Relaxed structures: Im-3m W(110) on Fddd TiSi2(001)

11 cells of W(110) on 4 of TiSi2(001), with [1-15] along [3-10]; the film is strained by +3.7% and −2.3% in the plane and −0.4% along its normal. The learned potential PET-MAD placed the film on the substrate, for up to three pairs of terminations. DFT then relaxed up to 6 Å on each side of the interface, with the rest of the substrate held and the rest of the film rigid, and the same atoms of each slab alone.

The interface (Si48Ti24W66), relaxed in r2SCAN+rVV10:
138
Lattice="-0.0416 8.2623 0 -9.513 0 0 0 0 38.4" pbc="T T F"
Si -7.131 1.488 7.301
Si -2.375 1.488 7.301
Si -4.78 2.642 7.303
Si -0.024 2.642 7.303
Ti -7.16 4.13 7.279
Ti -2.403 4.13 7.279
Si -9.531 5.619 7.301
Si -4.774 5.619 7.301
Si -7.18 6.773 7.303
Si -2.423 6.773 7.303
Ti -4.802 8.261 7.279
Ti -0.046 8.261 7.279
Ti -7.136 -0.001 9.382
Ti -2.379 -0.001 9.382
Si -9.492 1.376 9.41
Si -4.736 1.376 9.41
Si -7.179 2.752 9.409
Si -2.422 2.752 9.409
Ti -4.778 4.131 9.382
Ti -0.022 4.131 9.382
Si -7.135 5.507 9.41
Si -2.378 5.507 9.41
Si -4.821 6.883 9.409
Si -0.065 6.883 9.409
Si -8.355 0.661 11.515
Si -3.598 0.661 11.515
Ti -5.957 2.065 11.517
Ti -1.2 2.065 11.517
Si -8.318 3.47 11.515
Si -3.562 3.47 11.515
Si -5.997 4.792 11.515
Si -1.241 4.792 11.515
Ti -8.356 6.197 11.517
Ti -3.599 6.197 11.517
Si -5.961 7.601 11.515
Si -1.204 7.601 11.515
Si -1.25 0.667 13.614
Ti -8.316 2.057 13.632
Ti -3.579 2.074 13.621
Si -5.924 3.472 13.634
Si -1.184 3.468 13.629
Si -8.374 4.793 13.628
Si -3.633 4.79 13.635
Ti -5.979 6.188 13.621
Ti -1.242 6.205 13.632
Si -8.308 7.595 13.614
Si -5.968 0.645 13.657
Si -3.59 7.617 13.657
Ti -0.001 0 15.687
Si -2.347 1.449 15.743
Si -0.029 2.714 15.731
Si -9.529 5.548 15.73
Si -7.21 6.813 15.743
Si -7.097 1.386 15.789
Si -4.793 2.725 15.758
Ti -7.166 4.106 15.767
Ti -2.392 4.157 15.768
Si -4.764 5.538 15.758
Si -2.461 6.877 15.789
Ti -4.758 0 15.885
Si -9.302 1.315 17.779
Ti -0.024 4.132 17.842
Si -0.256 6.946 17.776
Ti -2.429 0.172 17.868
Si -2.255 2.872 17.93
Ti -4.779 4.132 17.856
Si -7.303 5.391 17.929
Ti -7.128 8.091 17.868
Si -7.164 2.742 18.037
Si -2.396 5.523 18.038
Si -4.787 1.517 18.074
Si -4.772 6.748 18.075
W -0.546 1.546 20.098
W -3.142 2.183 20.124
W -6.421 6.082 20.124
W -9.018 6.719 20.098
W -4.761 0.001 20.158
W -7.445 0.86 20.173
W -5.665 2.996 20.194
W -8.233 3.795 20.191
W -1.33 4.47 20.192
W -3.898 5.268 20.195
W -2.119 7.405 20.174
W -0.004 0.002 22.335
W -2.604 0.735 22.363
W -5.21 1.502 22.379
W -7.816 2.262 22.377
W -0.9 2.996 22.375
W -3.491 3.742 22.381
W -6.073 4.523 22.381
W -8.663 5.269 22.375
W -1.747 6.003 22.377
W -4.354 6.763 22.379
W -6.96 7.53 22.363
W -4.761 0.001 24.595
W -7.364 0.754 24.589
W -0.45 1.5 24.585
W -3.048 2.25 24.593
W -5.645 3.007 24.596
W -8.241 3.759 24.595
W -1.322 4.507 24.595
W -3.919 5.258 24.597
W -6.516 6.015 24.593
W -9.113 6.766 24.585
W -2.199 7.511 24.589
W -0.005 0.002 26.817
W -2.603 0.753 26.817
W -5.201 1.504 26.817
W -7.799 2.255 26.817
W -0.885 3.006 26.817
W -3.483 3.757 26.817
W -6.081 4.508 26.817
W -8.679 5.259 26.817
W -1.764 6.01 26.817
W -4.363 6.762 26.817
W -6.961 7.513 26.817
W -4.76 0 29.038
W -7.358 0.751 29.038
W -0.443 1.502 29.038
W -3.041 2.253 29.038
W -5.64 3.005 29.038
W -8.238 3.756 29.038
W -1.323 4.507 29.038
W -3.921 5.258 29.038
W -6.52 6.009 29.038
W -9.118 6.76 29.038
W -2.203 7.511 29.038
W -2.604 0.749 31.176
W -5.202 1.5 31.176
W -7.801 2.251 31.176
W -0.886 3.002 31.176
W -3.484 3.754 31.176
W -6.082 4.505 31.176
W -8.681 5.256 31.176
W -1.766 6.007 31.176
W -4.364 6.758 31.176
W -6.962 7.509 31.176
W -0.048 8.26 31.176

The strained slab of Im-3m W(110) alone (W66), relaxed in r2SCAN+rVV10:
66
Lattice="-0.0416 8.2623 0 -9.513 0 0 0 0 24" pbc="T T F"
W -4.764 0.006 6.518
W -7.362 0.757 6.518
W -0.448 1.508 6.518
W -3.046 2.26 6.518
W -5.644 3.011 6.518
W -8.242 3.762 6.518
W -1.327 4.513 6.518
W -3.926 5.264 6.518
W -6.524 6.015 6.518
W -9.122 6.766 6.518
W -2.207 7.517 6.518
W -0.008 0.006 8.656
W -2.606 0.757 8.656
W -5.205 1.508 8.656
W -7.803 2.26 8.656
W -0.888 3.011 8.656
W -3.486 3.762 8.656
W -6.085 4.513 8.656
W -8.683 5.264 8.656
W -1.768 6.015 8.656
W -4.366 6.766 8.656
W -6.965 7.517 8.656
W -4.765 0.006 10.896
W -7.363 0.757 10.896
W -0.448 1.508 10.896
W -3.046 2.26 10.896
W -5.645 3.011 10.896
W -8.243 3.762 10.896
W -1.328 4.513 10.896
W -3.926 5.264 10.896
W -6.525 6.015 10.896
W -9.123 6.766 10.896
W -2.208 7.518 10.896
W -0.008 0.006 13.116
W -2.606 0.758 13.116
W -5.205 1.509 13.116
W -7.803 2.26 13.116
W -0.888 3.011 13.116
W -3.486 3.762 13.116
W -6.085 4.513 13.116
W -8.683 5.264 13.116
W -1.768 6.015 13.116
W -4.366 6.767 13.116
W -6.964 7.518 13.116
W -4.763 0.005 15.336
W -7.361 0.756 15.336
W -0.447 1.507 15.336
W -3.045 2.258 15.336
W -5.643 3.01 15.336
W -8.241 3.761 15.336
W -1.327 4.512 15.336
W -3.925 5.263 15.336
W -6.523 6.014 15.336
W -9.121 6.765 15.336
W -2.207 7.516 15.336
W -0.01 0.003 17.474
W -2.608 0.754 17.474
W -5.206 1.505 17.474
W -7.804 2.256 17.474
W -0.89 3.007 17.474
W -3.488 3.759 17.474
W -6.086 4.51 17.474
W -8.684 5.261 17.474
W -1.77 6.012 17.474
W -4.368 6.763 17.474
W -6.966 7.514 17.474
